Relaxed structures: Au3In2Bi

Films of Au3In2Bi with (010) faces were cut to different thicknesses. Each has the bulk's composition, and bare surfaces. Indices refer to the conventional cell of the ordered crystal (Cmcm). On the hexagonal axes of the simpler crystal in which In and Bi aren't told apart, (010) is of the type {10-10}. The in-plane lattice was held at the bulk's, and all atoms relaxed.

The (010) surface of Au3In2Bi (Cmcm), 3.8 Å film, relaxed in PBEsol:
12
Lattice="5.5493 0 0 0 12.9572 0 0 0 15.6982" pbc="T T F"
Bi 1.387 0 6.694
In 1.387 4.317 6.996
In 1.387 8.64 6.996
Au 0 2.132 7.849
Au 2.775 2.132 7.849
Au 0 6.479 7.849
Au 2.775 6.479 7.849
Au 0 10.825 7.849
Au 2.775 10.825 7.849
In 4.162 4.317 8.702
In 4.162 8.64 8.702
Bi 4.162 0 9.004

The (010) surface of Au3In2Bi (Cmcm), 7.7 Å film, relaxed in PBEsol:
24
Lattice="5.5493 0 0 0 12.9572 0 0 0 19.5313" pbc="T T F"
Bi 1.387 0 6.645
In 1.387 4.378 6.925
In 1.387 8.579 6.925
Au 0.003 2.217 7.86
Au 2.772 2.217 7.86
Au 2.816 6.479 7.937
Au 5.508 6.479 7.937
Au 0.003 10.74 7.86
Au 2.772 10.74 7.86
Bi 4.162 0 8.99
In 4.162 4.27 9.106
In 4.162 8.687 9.106
In 1.387 2.208 10.425
In 1.387 10.749 10.425
Bi 1.387 6.479 10.541
Au 0.041 0 11.594
Au 2.734 0 11.594
Au 2.777 4.262 11.671
Au 5.547 4.262 11.671
Au 2.777 8.696 11.671
Au 5.547 8.696 11.671
In 4.162 2.1 12.606
In 4.162 10.857 12.606
Bi 4.162 6.479 12.886

The (010) surface of Au3In2Bi (Cmcm), 11.5 Å film, relaxed in PBEsol:
36
Lattice="5.5493 0 0 0 12.9572 0 0 0 23.3644" pbc="T T F"
In 1.387 4.338 6.687
In 1.387 8.619 6.687
Bi 1.387 0 6.948
Au 2.821 6.479 7.655
Au 5.503 6.479 7.655
Au 2.777 2.341 8.025
Au 5.546 2.341 8.025
Au 2.777 10.617 8.025
Au 5.546 10.617 8.025
Bi 4.162 0 9.027
In 4.162 4.453 9.187
In 4.162 8.504 9.187
Bi 1.387 6.479 10.224
In 1.387 2.182 10.527
In 1.387 10.775 10.527
Au 0 0 11.682
Au 2.775 0 11.682
Au 0 4.321 11.682
Au 2.775 4.321 11.682
Au 0 8.637 11.682
Au 2.775 8.637 11.682
In 4.162 2.182 12.838
In 4.162 10.775 12.838
Bi 4.162 6.479 13.141
In 1.387 4.453 14.178
In 1.387 8.504 14.178
Bi 1.387 0 14.337
Au 0.003 2.341 15.34
Au 2.772 2.341 15.34
Au 0.003 10.617 15.34
Au 2.772 10.617 15.34
Au 0.046 6.479 15.709
Au 2.728 6.479 15.709
Bi 4.162 0 16.416
In 4.162 4.338 16.677
In 4.162 8.619 16.677
